Relaxed crystal structures

KNaTiO3 (Cmcm), relaxed in HSE06:
{"group": "Cmcm", "cell": {"a": 5.815, "b": 10.973, "c": 5.464}, "sites": [["K", "4c", 0, 0.236, 0.25], ["Na", "4c", 0, 0.9238, 0.25], ["Ti", "4c", 0, 0.5535, 0.25], ["O", "4c", 0, 0.7131, 0.25], ["O", "8e", 0.2853, 0, 0]]}

AgCuTiTe3 (C2/m), relaxed in HSE06:
{"group": "C2/m", "cell": {"a": 20.7, "b": 4.077, "c": 7.166, "beta": 93.77}, "sites": [["Ag", "4i", 0.0379, 0, 0.1736], ["Cu", "4i", 0.2832, 0, 0.5674], ["Ti", "4i", 0.3505, 0, 0.9251], ["Te", "4i", 0.1, 0, 0.8443], ["Te", "4i", 0.2451, 0, 0.2067], ["Te", "4i", 0.4086, 0, 0.6108]]}

Li2MgTiO4 (I-42m), relaxed in HSE06:
{"group": "I-42m", "cell": {"a": 4.529, "c": 8.676}, "sites": [["Li", "4d", 0, 0.5, 0.25], ["Mg", "2a", 0, 0, 0], ["Ti", "2b", 0, 0, 0.5], ["O", "8i", 0.2348, 0.2348, 0.383]]}
